Relaxed structures from a DFT study of these cases:
- an O vacancy with added H and F near the interface of amorphous Al2O3 on amorphous InGaZnO4
- an O vacancy near the interface of amorphous Al2O3 on amorphous InGaZnO4

They can include metastable forms and reference structures, such as a clean host or a free molecule. Learned potentials proposed many of the starting structures, and made any amorphous part.

A periodic cell (Al52FGa20HIn20O157Zn20, charge +2), relaxed in r2SCAN:
271
Lattice="11 0 0 0 11 0 0 0 25.6374" pbc="T T T"
O 7.574 9.482 0.223
O 0.268 9.909 0.243
Ga 8.295 3.752 0.32
In 2.574 3.949 0.516
O 5.686 7.184 0.641
Zn 6.957 0.254 0.703
Zn 3.543 0.537 0.685
Ga 5.692 5.303 1.075
O 8.966 5.333 1.088
In 3.57 7.514 1.097
O 1.387 7.717 1.145
In 9.405 9.083 1.06
O 5.854 3.234 1.174
In 10.947 6.138 1.172
O 3.84 5.383 1.345
O 9.085 2.666 1.616
O 3.323 9.831 1.635
O 0.404 0.963 1.748
O 3.088 2.193 1.662
Zn 10.991 2.891 1.65
Zn 1.446 9.64 1.849
O 0.931 4.476 2.188
O 5.818 0.291 2.37
O 9.632 7.545 2.544
O 8.771 10.611 2.457
Ga 5.772 2.125 2.568
O 6.393 5.577 2.861
Zn 8.44 5.817 2.94
Ga 10.345 0.311 3.084
O 4.291 7.713 3.103
Ga 2.841 2.03 3.459
Zn 8.843 2.894 3.511
O 0.375 9.734 3.503
In 4.249 9.896 3.524
O 1.027 6.716 3.733
O 7.137 2.121 3.823
O 4.589 2.711 3.894
Zn 4.967 4.721 3.948
Ga 1.321 4.877 3.988
Ga 10.712 7.986 3.988
In 7.358 10.934 4.124
O 2.918 0.398 4.27
O 9.359 4.569 4.254
Zn 2.852 7.129 4.261
In 6.031 7.342 4.29
O 1.615 3.016 4.356
O 10.082 1.473 4.488
O 6.002 9.411 4.505
O 3.194 5.203 4.586
O 7.926 6.922 5.005
Zn 1.558 10.192 5.04
O 2.919 8.838 5.135
Ga 5.769 2.466 5.47
O 6.178 4.286 5.515
O 8.737 10.063 5.479
Zn 0.141 2.936 5.655
O 10.65 8.146 5.797
O 0.85 4.908 5.937
O 6.665 0.959 5.966
In 8.282 5.016 5.951
O 5.063 6.837 6.127
In 2.813 4.088 6.408
In 9.744 0.546 6.473
O 4.2 2.388 6.583
In 8.646 8.25 6.583
Zn 0.275 6.542 6.746
O 0.787 10.759 6.733
In 3.852 8.282 6.919
Zn 2.809 0.949 6.974
O 9.764 2.624 7.045
O 1.546 2.523 7.157
Zn 5.662 5.38 7.323
O 4.2 10.401 7.261
O 9.377 6.333 7.399
O 1.723 7.68 7.639
In 6.378 10.847 7.652
O 7.436 4.411 7.779
O 7.046 8.854 7.824
Ga 0.784 9.291 7.878
O 4.025 4.526 8.098
O 8.458 0.42 8.178
In 8.11 2.557 8.501
Ga 4.428 2.698 8.54
O 6.09 1.854 8.667
In 0.271 3.084 8.739
O 10.119 9.082 8.694
O 3.333 1.174 9.045
Zn 8.493 5.547 9.013
O 4.183 8.326 9.023
Ga 3.851 10.235 9.133
O 5.968 6.108 9.236
O 1.952 9.808 9.296
O 9.472 3.869 9.614
Zn 2.249 7.655 9.618
In 6.287 8.134 9.622
O 10.926 1.236 9.67
O 5.616 10.377 9.913
Zn 1.657 0.586 10.017
O 1.687 3.929 10.005
In 9.383 10.947 10.039
Ga 4.676 5.266 10.223
Ga 9.973 7.917 10.177
O 8.302 7.072 10.27
O 4.565 3.39 10.4
O 0.499 6.982 10.46
Zn 6.135 1.361 10.578
O 8.085 1.561 10.595
O 3.203 6.365 10.732
Ga 2.878 3.047 11.168
O 9.706 9.368 11.368
O 2.297 1.382 11.649
In 9.32 2.909 11.591
In 1.223 5.355 11.617
O 3.287 9.234 11.73
Zn 4.91 10.279 11.943
O 5.451 5.9 11.974
Zn 7.539 6.215 11.97
Ga 4.202 7.427 11.984
O 5.828 8.501 12.082
O 5.32 1.083 12.283
O 0.059 3.645 12.302
O 8.172 4.475 12.41
O 10.194 1.018 12.641
O 2.815 4.21 12.578
Ga 1.025 1.255 12.929
Ga 9.776 8.888 13.147
O 8.307 7.719 13.291
Ga 2.29 9.083 13.293
Zn 4.417 4.797 13.369
O 3.205 7.321 13.502
O 0.5 8.327 13.535
Ga 6.006 1.908 13.723
O 0.525 5.658 13.651
Ga 6.657 8.405 13.788
O 7.835 2.093 13.928
O 1.577 10.748 13.856
O 5.906 3.729 13.967
Al 0.12 4.01 14.089
Al 7.771 3.988 14.057
O 6.776 10.149 14.325
O 0.85 2.369 14.374
In 9.649 1.324 14.66
Al 0.632 6.99 14.717
H 8.368 10.038 14.662
O 9.379 9.991 14.743
O 9.476 3.743 14.854
O 7.47 5.531 15.021
O 3.169 9.228 15.076
O 5.718 7.581 15.237
O 4.135 5.658 15.301
Al 3.651 7.483 15.31
O 5.354 1.389 15.428
Al 1.993 10.435 15.59
O 10.222 7.232 15.739
O 3.087 3.36 15.803
Al 5.826 5.658 15.806
O 1.994 6.76 15.766
Al 6.144 10.878 15.762
O 0.707 4.239 16.014
Al 8.623 6.48 16.048
Al 1.443 2.497 16.098
Al 2.492 5.027 16.068
O 2.272 0.971 16.312
O 0.523 9.667 16.329
F 7.786 0.28 16.45
Al 4.604 2.731 16.426
O 8.167 8.243 16.377
Al 9.876 8.915 16.373
O 10.536 1.856 16.536
Al 9.83 3.573 16.695
O 5.748 4.074 16.753
O 5.527 9.704 16.847
Al 6.494 8.161 16.955
O 8.932 5.119 17.177
O 8.052 2.789 17.255
O 3.969 7.626 17.305
O 6.668 6.341 17.355
Al 7.271 4.336 17.619
O 2.775 10.155 17.719
O 2.538 5.174 17.846
Al 4.197 9.255 17.905
Al 7.874 1.239 17.982
O 4.3 1.926 17.951
Al 1.063 9.591 18.043
O 1.554 2.565 18.056
Al 2.656 1.033 18.159
Al 2.727 6.842 18.338
O 10.13 9.085 18.375
O 10.324 3.494 18.503
O 1.36 7.942 18.531
O 6.455 0.513 18.664
Al 10.905 1.774 18.657
Al 1.186 4.282 18.669
O 6.736 8.457 18.727
O 0.866 0.179 18.815
O 9.333 0.798 18.796
O 0.134 5.719 18.861
Al 9.467 5.029 19.223
Al 7.213 6.753 19.173
Al 10.716 7.398 19.248
O 7.485 4.733 19.332
O 8.961 6.829 19.303
Al 5.09 1.495 19.517
Al 9.482 10.249 19.637
O 4.554 9.31 19.666
Al 6.369 9.915 19.838
O 3.328 0.865 19.908
O 3.438 6.723 19.958
O 5.939 6.356 20.35
O 0.459 1.894 20.441
O 1.877 4.222 20.361
O 6.008 2.777 20.456
O 8.001 10.142 20.504
Al 0.987 0.173 20.713
Al 6.146 4.598 20.813
Al 4.842 7.727 20.777
O 2.071 9.731 20.835
O 5.563 0.325 20.896
O 9.778 4.702 20.944
O 0.121 7.462 20.97
O 10.47 10.3 21.044
Al 3.754 10.439 20.982
Al 2.947 5.455 21.082
Al 1.289 2.978 21.498
O 6.218 8.748 21.459
O 4.375 4.541 21.637
Al 6.604 1.638 21.849
Al 0.057 5.776 21.827
Al 1.666 8.159 21.779
O 3.614 8.246 22.021
O 1.821 6.272 22.169
Al 7.595 9.6 22.155
O 8.27 2.329 22.259
O 7.193 4.845 22.304
Al 8.88 4.191 22.404
O 0.997 0.45 22.518
O 2.683 2.443 22.515
O 0.426 3.967 22.645
O 3.861 10.922 22.777
Al 4.134 3.356 22.939
Al 10.61 10.223 22.866
O 6.979 0.086 23.01
O 9.07 9.07 22.99
O 5.604 2.386 23.136
O 9.779 5.941 23.086
Al 2.457 0.839 23.318
O 0.768 8.842 23.273
O 5.024 6.431 23.561
Al 6.579 5.757 23.71
Al 4.145 7.9 23.653
Al 9.277 7.456 23.778
Al 5.345 10.826 23.766
Al 8.72 1.727 23.887
O 10.007 0.525 24.179
O 9.316 3.542 24.212
O 7.575 7.168 24.194
Al 0.104 3.93 24.347
O 5.361 9.117 24.252
O 4.057 3.474 24.701
O 2.829 8.045 24.782
O 2.138 0.52 24.976
Al 5.716 2.643 25.032
Al 1.043 8.389 25.021
O 6.693 4.608 25.095
O 5.198 0.809 25.25
O 7.507 1.949 25.187
O 1 5.149 25.221
O 10.268 7.658 25.237
Al 6.56 8.225 25.21
O 0.585 2.57 25.355
Al 0.436 0.739 25.514

A periodic cell (Al52FGa20HIn20O157Zn20, charge +2), relaxed in r2SCAN:
271
Lattice="11 0 0 0 11 0 0 0 25.6374" pbc="T T T"
O 7.571 9.483 0.224
O 0.266 9.91 0.243
Ga 8.292 3.753 0.321
In 2.572 3.948 0.518
O 5.683 7.184 0.64
Zn 6.955 0.256 0.701
Zn 3.542 0.537 0.686
Ga 5.69 5.304 1.074
O 8.964 5.332 1.091
In 3.568 7.514 1.097
O 1.385 7.718 1.147
In 9.403 9.083 1.059
O 5.853 3.235 1.173
In 10.946 6.138 1.174
O 3.838 5.383 1.346
O 9.083 2.664 1.614
O 3.322 9.833 1.638
O 0.405 0.964 1.749
O 3.09 2.192 1.664
Zn 10.989 2.892 1.65
Zn 1.445 9.641 1.848
O 0.93 4.475 2.188
O 5.818 0.291 2.37
O 9.632 7.546 2.544
O 8.772 10.611 2.457
Ga 5.77 2.125 2.566
O 6.392 5.577 2.86
Zn 8.44 5.818 2.943
Ga 10.346 0.311 3.085
O 4.293 7.714 3.102
Ga 2.843 2.029 3.461
Zn 8.845 2.893 3.51
O 0.376 9.734 3.503
In 4.25 9.896 3.526
O 1.027 6.714 3.731
O 7.137 2.123 3.82
O 4.59 2.712 3.894
Zn 4.968 4.722 3.947
Ga 1.32 4.875 3.989
Ga 10.714 7.985 3.986
In 7.361 10.935 4.122
O 2.921 0.4 4.28
O 9.362 4.568 4.253
Zn 2.851 7.127 4.254
In 6.033 7.342 4.289
O 1.616 3.015 4.355
O 10.082 1.472 4.489
O 6.004 9.412 4.505
O 3.195 5.202 4.586
O 7.928 6.918 4.999
Zn 1.556 10.19 5.04
O 2.917 8.836 5.131
Ga 5.776 2.467 5.465
O 6.182 4.287 5.513
O 8.739 10.063 5.478
Zn 0.143 2.932 5.655
O 10.653 8.143 5.795
O 0.853 4.906 5.939
O 6.679 0.965 5.964
In 8.285 5.012 5.951
O 5.066 6.835 6.127
In 2.817 4.086 6.408
In 9.745 0.545 6.477
O 4.21 2.386 6.582
In 8.65 8.246 6.574
Zn 0.278 6.54 6.747
O 0.785 10.754 6.732
In 3.845 8.275 6.913
Zn 2.819 0.948 6.962
O 9.767 2.625 7.046
O 1.552 2.518 7.154
Zn 5.664 5.373 7.321
O 4.21 10.398 7.251
O 9.377 6.331 7.394
O 1.724 7.679 7.64
In 6.387 10.847 7.642
O 7.439 4.407 7.781
O 7.048 8.854 7.808
Ga 0.782 9.29 7.881
O 4.029 4.521 8.098
O 8.463 0.417 8.184
In 8.113 2.554 8.505
Ga 4.437 2.695 8.54
O 6.093 1.841 8.673
In 0.276 3.085 8.735
O 10.124 9.08 8.708
O 3.343 1.17 9.041
Zn 8.505 5.545 9.012
O 4.185 8.321 9.015
Ga 3.854 10.231 9.118
O 5.971 6.102 9.234
O 1.958 9.809 9.289
O 9.478 3.868 9.617
Zn 2.248 7.659 9.624
In 6.288 8.127 9.595
O 10.936 1.232 9.654
O 5.612 10.359 9.923
Zn 1.666 0.588 10.013
O 1.692 3.928 10.002
In 9.394 10.95 10.05
Ga 4.682 5.267 10.229
Ga 9.976 7.924 10.201
O 8.301 7.072 10.269
O 4.575 3.388 10.402
O 0.499 6.977 10.458
Zn 6.144 1.341 10.584
O 8.087 1.563 10.595
O 3.209 6.364 10.732
Ga 2.884 3.048 11.163
O 9.69 9.373 11.381
O 2.312 1.38 11.647
In 9.328 2.903 11.596
In 1.226 5.353 11.619
O 3.251 9.217 11.714
Zn 4.844 10.286 11.924
O 5.461 5.918 11.978
Zn 7.564 6.208 11.97
Ga 4.192 7.428 11.994
O 5.785 8.54 12.165
O 5.352 1.053 12.304
O 0.071 3.635 12.299
O 8.171 4.461 12.418
O 10.199 1.019 12.609
O 2.827 4.21 12.573
Ga 1.026 1.261 12.919
Ga 9.762 8.962 13.185
O 8.301 7.729 13.282
Ga 2.266 9.078 13.289
Zn 4.422 4.802 13.372
O 3.187 7.314 13.504
O 0.494 8.322 13.504
O 0.528 5.643 13.646
Ga 6.013 1.913 13.735
Ga 6.648 8.331 13.807
O 1.579 10.753 13.851
O 7.841 2.07 13.964
O 5.91 3.726 13.968
Al 0.106 3.999 14.09
Al 7.779 3.981 14.071
O 0.831 2.355 14.377
O 6.83 10.133 14.43
H 7.853 10.155 14.533
In 9.662 1.228 14.66
Al 0.625 6.992 14.689
O 9.385 10.022 14.721
O 9.467 3.763 14.857
O 7.453 5.538 15.024
O 3.163 9.226 15.07
O 4.126 5.658 15.3
Al 3.626 7.479 15.313
O 5.701 7.584 15.252
O 5.348 1.39 15.44
Al 1.987 10.434 15.591
O 10.206 7.252 15.689
O 3.073 3.36 15.796
Al 5.811 5.656 15.818
O 1.974 6.756 15.759
Al 6.149 10.928 15.892
O 0.697 4.234 16.012
Al 8.631 6.484 16.035
Al 1.427 2.492 16.099
Al 2.471 5.025 16.063
Al 9.845 8.968 16.239
O 2.268 0.972 16.311
O 0.517 9.669 16.324
Al 4.583 2.739 16.433
O 8.151 8.237 16.368
F 7.806 0.288 16.486
O 10.524 1.854 16.539
Al 9.817 3.57 16.688
O 5.737 4.071 16.757
O 5.504 9.687 16.859
Al 6.489 8.151 16.97
O 8.926 5.129 17.176
O 8.043 2.802 17.265
O 3.95 7.616 17.303
O 6.643 6.335 17.371
Al 7.263 4.352 17.622
O 2.755 10.151 17.716
O 2.527 5.17 17.841
Al 4.165 9.24 17.913
Al 7.881 1.267 18.018
O 4.285 1.923 17.95
Al 1.025 9.587 18.04
O 1.547 2.567 18.056
Al 2.638 1.025 18.161
Al 2.71 6.835 18.341
O 10.136 9.096 18.403
O 10.319 3.501 18.5
O 1.357 7.945 18.535
O 6.44 0.519 18.635
Al 10.903 1.781 18.66
Al 1.174 4.285 18.668
O 6.732 8.455 18.734
O 0.863 0.186 18.816
O 9.331 0.816 18.827
O 0.129 5.729 18.862
Al 9.465 5.036 19.223
Al 7.208 6.752 19.185
Al 10.704 7.414 19.244
O 7.478 4.736 19.337
O 8.953 6.83 19.311
Al 5.077 1.496 19.515
Al 9.48 10.251 19.646
O 4.544 9.306 19.667
Al 6.36 9.909 19.841
O 3.321 0.862 19.91
O 3.434 6.72 19.957
O 0.457 1.899 20.444
O 1.871 4.225 20.36
O 5.934 6.356 20.36
O 6.005 2.774 20.453
O 7.99 10.15 20.502
Al 0.979 0.177 20.717
Al 6.142 4.597 20.815
Al 4.834 7.724 20.78
O 2.061 9.733 20.84
O 5.563 0.325 20.884
O 9.775 4.702 20.943
O 0.112 7.466 20.971
Al 3.745 10.436 20.983
Al 2.941 5.455 21.082
O 10.46 10.313 21.058
Al 1.286 2.982 21.5
O 6.211 8.75 21.458
O 4.37 4.54 21.637
Al 6.601 1.637 21.848
Al 0.051 5.78 21.823
Al 1.656 8.162 21.779
O 3.608 8.248 22.021
O 1.816 6.274 22.168
Al 7.59 9.603 22.153
O 8.267 2.329 22.26
O 7.189 4.844 22.306
Al 8.878 4.194 22.404
O 0.994 0.454 22.523
O 2.68 2.446 22.517
O 0.422 3.97 22.646
O 3.86 10.926 22.775
Al 4.131 3.357 22.94
Al 10.606 10.227 22.872
O 6.971 0.086 23.006
O 9.063 9.072 22.993
O 5.601 2.387 23.134
O 9.773 5.943 23.084
Al 2.456 0.842 23.32
O 0.762 8.844 23.276
O 5.02 6.431 23.561
Al 6.576 5.758 23.71
Al 4.14 7.901 23.652
Al 9.273 7.458 23.777
Al 5.34 10.825 23.767
Al 8.72 1.732 23.888
O 10.004 0.528 24.184
O 9.315 3.544 24.214
O 7.571 7.169 24.194
Al 0.103 3.932 24.348
O 5.356 9.117 24.253
O 4.056 3.475 24.702
O 2.826 8.046 24.783
O 2.139 0.521 24.977
Al 5.714 2.644 25.031
Al 1.039 8.389 25.022
O 6.69 4.609 25.095
O 5.196 0.81 25.249
O 7.504 1.95 25.185
O 0.999 5.151 25.222
O 10.265 7.658 25.237
Al 6.556 8.226 25.21
O 0.586 2.572 25.356
Al 0.436 0.741 25.516

A periodic cell (Al52FGa20HIn20O157Zn20, charge +2), relaxed in r2SCAN:
271
Lattice="11 0 0 0 11 0 0 0 25.6374" pbc="T T T"
O 0.259 9.904 0.245
O 7.558 9.465 0.284
Ga 8.246 3.682 0.351
O 5.548 7.132 0.389
In 2.553 3.918 0.479
Zn 6.895 0.241 0.676
Zn 3.572 0.516 0.678
Ga 5.673 5.301 1.02
O 8.892 5.294 1.046
In 3.519 7.482 1.115
O 1.358 7.704 1.14
In 9.409 9.082 1.108
O 5.986 3.261 1.159
In 10.908 6.111 1.172
O 3.823 5.345 1.325
O 3.141 2.199 1.624
O 9.086 2.616 1.635
O 3.337 9.791 1.59
Zn 10.984 2.865 1.669
O 0.432 0.945 1.763
Zn 1.463 9.649 1.842
O 0.902 4.462 2.183
O 5.781 0.306 2.314
O 9.652 7.491 2.542
O 8.814 10.571 2.539
Ga 5.809 2.126 2.551
O 6.386 5.63 2.797
Zn 8.418 5.778 2.921
Ga 10.392 0.297 3.131
O 4.356 7.709 3.072
Ga 2.884 2.028 3.424
Zn 8.868 2.848 3.543
O 0.408 9.703 3.498
In 4.304 9.899 3.469
O 1.103 6.712 3.698
O 7.154 2.067 3.828
O 4.626 2.716 3.867
Zn 5.012 4.731 3.931
Ga 1.355 4.87 3.965
Ga 10.761 7.942 3.972
O 2.939 0.373 4.173
O 9.33 4.559 4.229
In 7.447 10.938 4.226
O 1.661 3.003 4.335
Zn 2.921 7.123 4.27
In 6.079 7.367 4.317
O 10.106 1.455 4.532
O 6.054 9.44 4.468
O 3.229 5.193 4.556
O 7.958 6.942 5.035
Zn 1.617 10.177 5.012
O 2.996 8.843 5.111
Ga 5.792 2.45 5.471
O 6.207 4.272 5.487
Zn 0.156 2.898 5.635
O 8.803 10.094 5.608
O 10.709 8.105 5.77
O 0.856 4.88 5.887
O 6.744 0.997 6.044
In 8.296 5.023 5.951
O 5.081 6.825 6.119
In 2.826 4.047 6.352
O 4.207 2.341 6.55
In 9.811 0.532 6.659
Zn 0.322 6.509 6.738
In 8.742 8.249 6.656
O 0.876 10.742 6.718
In 3.895 8.288 6.918
Zn 2.799 0.922 7.003
O 1.545 2.514 7.14
O 9.765 2.63 7.064
Zn 5.654 5.37 7.334
O 4.242 10.4 7.276
O 9.423 6.28 7.388
O 1.799 7.641 7.604
In 6.434 10.865 7.729
O 7.427 4.43 7.781
O 7.041 8.845 7.787
Ga 0.832 9.24 7.83
O 4.012 4.499 8.039
O 8.484 0.43 8.365
In 8.096 2.58 8.512
Ga 4.42 2.704 8.512
O 10.14 8.937 8.505
O 6.077 1.87 8.699
In 0.283 3.105 8.727
O 3.341 1.178 9.049
Zn 8.495 5.573 9.009
O 4.204 8.317 9.032
Ga 3.872 10.225 9.138
O 5.951 6.091 9.257
O 1.967 9.782 9.271
O 10.958 1.181 9.495
O 9.491 3.914 9.6
Zn 2.26 7.648 9.61
In 6.3 8.127 9.573
O 5.618 10.374 9.949
Zn 1.661 0.562 9.991
O 1.699 3.938 9.996
Ga 9.975 7.959 10.092
Ga 4.704 5.287 10.321
O 8.289 7.114 10.251
In 9.388 0.201 10.368
O 4.573 3.4 10.401
O 0.486 6.993 10.419
Zn 6.054 1.501 10.64
O 8.003 1.766 10.672
O 3.205 6.384 10.764
Ga 2.875 3.043 11.158
O 9.697 9.387 11.303
O 2.285 1.373 11.627
In 9.267 3.12 11.601
In 1.251 5.385 11.595
O 3.237 9.257 11.735
Zn 4.841 10.329 11.944
O 5.441 5.963 12.023
Zn 7.516 6.362 12.029
Ga 4.178 7.475 12.042
O 0.076 3.651 12.277
O 5.745 8.598 12.276
O 5.33 1.091 12.36
O 10.186 1.024 12.472
O 8.129 4.611 12.456
O 2.831 4.205 12.565
Ga 1.009 1.248 12.904
Ga 9.744 8.972 13.108
O 8.223 7.844 13.294
Ga 2.251 9.116 13.311
Zn 4.404 4.786 13.416
O 0.478 8.337 13.448
O 3.147 7.339 13.53
O 0.556 5.649 13.611
Ga 6.007 1.873 13.841
O 7.851 2.107 13.932
Ga 6.6 8.497 13.924
O 1.529 10.77 13.896
O 5.9 3.717 13.981
Al 0.101 4.021 14.065
Al 7.743 4.023 14.081
O 0.761 2.343 14.363
In 9.654 1.268 14.619
Al 0.625 7.009 14.633
O 9.415 10.079 14.599
O 6.7 10.268 14.641
H 7.682 10.359 14.589
O 9.462 3.825 14.811
O 7.416 5.563 15.052
O 3.092 9.224 15.109
O 4.093 5.679 15.318
O 5.675 7.617 15.31
Al 3.572 7.492 15.353
O 5.341 1.466 15.547
O 10.157 7.29 15.555
Al 1.936 10.428 15.66
O 3.021 3.386 15.805
Al 5.775 5.704 15.843
O 1.919 6.76 15.761
O 0.662 4.244 16.01
Al 8.614 6.529 16.021
Al 9.811 9.01 16.038
Al 1.385 2.494 16.113
Al 2.428 5.052 16.098
O 2.216 0.978 16.345
Al 6.16 0.142 16.354
O 8.152 8.296 16.372
O 0.438 9.671 16.386
F 8.034 0.309 16.455
O 10.497 1.883 16.535
Al 4.532 2.801 16.49
Al 9.839 3.644 16.651
O 5.703 4.123 16.798
O 5.453 9.687 16.944
Al 6.474 8.191 16.986
O 8.105 2.916 17.104
O 8.972 5.213 17.161
O 6.671 6.357 17.373
O 3.916 7.587 17.354
Al 7.287 4.419 17.559
O 2.691 10.125 17.724
Al 8.006 1.404 17.892
O 2.505 5.181 17.883
O 4.138 2.01 18.002
Al 4.11 9.215 17.97
O 6.382 0.841 18.123
O 1.497 2.582 18.083
Al 0.968 9.554 18.121
Al 2.581 1.014 18.203
O 10.283 3.521 18.503
Al 2.747 6.816 18.47
O 1.376 7.907 18.606
O 10.194 9.092 18.609
Al 10.877 1.81 18.682
Al 1.157 4.289 18.706
O 0.827 0.214 18.838
O 6.719 8.422 18.752
O 9.283 0.867 18.901
O 0.126 5.725 18.948
Al 7.209 6.737 19.176
O 7.502 4.699 19.296
Al 9.454 5.034 19.252
Al 10.685 7.417 19.312
Al 5.091 1.471 19.424
O 8.94 6.814 19.355
O 4.511 9.28 19.705
Al 9.438 10.27 19.691
O 3.364 0.74 19.924
Al 6.287 9.657 19.996
O 3.47 6.67 20.102
O 5.992 2.774 20.399
O 1.858 4.195 20.393
O 5.977 6.301 20.366
O 0.412 1.915 20.475
O 7.968 9.954 20.483
O 5.846 0.339 20.641
Al 0.884 0.191 20.738
Al 6.168 4.548 20.759
O 1.86 9.673 20.773
O 9.755 4.684 20.978
Al 3.561 10.214 20.965
O 0.037 7.44 21.054
Al 2.911 5.39 21.152
Al 4.884 7.457 21.19
O 10.334 10.433 21.153
Al 1.258 2.969 21.529
O 6.189 8.702 21.576
Al 6.656 1.619 21.733
O 4.37 4.492 21.661
Al 1.568 8.138 21.802
Al 0.018 5.755 21.862
O 3.511 8.443 22.026
O 8.275 2.339 22.234
O 1.797 6.273 22.205
Al 7.63 9.574 22.181
O 7.158 4.825 22.284
Al 8.845 4.192 22.428
O 1.014 0.416 22.537
O 2.655 2.418 22.515
O 0.428 3.976 22.676
O 3.902 10.954 22.668
Al 4.142 3.259 22.892
Al 10.589 10.234 22.924
O 7.024 0.086 22.965
O 5.041 6.697 23.027
O 5.592 2.257 23.072
O 9.733 5.91 23.129
O 9.067 9.057 23.06
Al 2.482 0.812 23.298
O 0.738 8.84 23.307
Al 6.482 5.818 23.599
Al 4.099 8.08 23.653
Al 5.371 10.946 23.692
Al 9.238 7.43 23.811
Al 8.715 1.723 23.859
O 7.501 7.192 24.148
O 10.008 0.539 24.199
O 9.3 3.518 24.222
O 5.344 9.228 24.261
Al 0.076 3.922 24.367
O 4.065 3.462 24.65
O 2.805 8.015 24.782
O 2.162 0.499 24.961
Al 5.729 2.683 24.991
O 6.538 4.636 24.964
Al 1.011 8.371 25.039
O 5.2 0.851 25.223
O 7.499 1.962 25.155
O 0.976 5.149 25.224
Al 6.534 8.279 25.183
O 10.225 7.643 25.269
O 0.608 2.567 25.367
Al 0.459 0.733 25.522
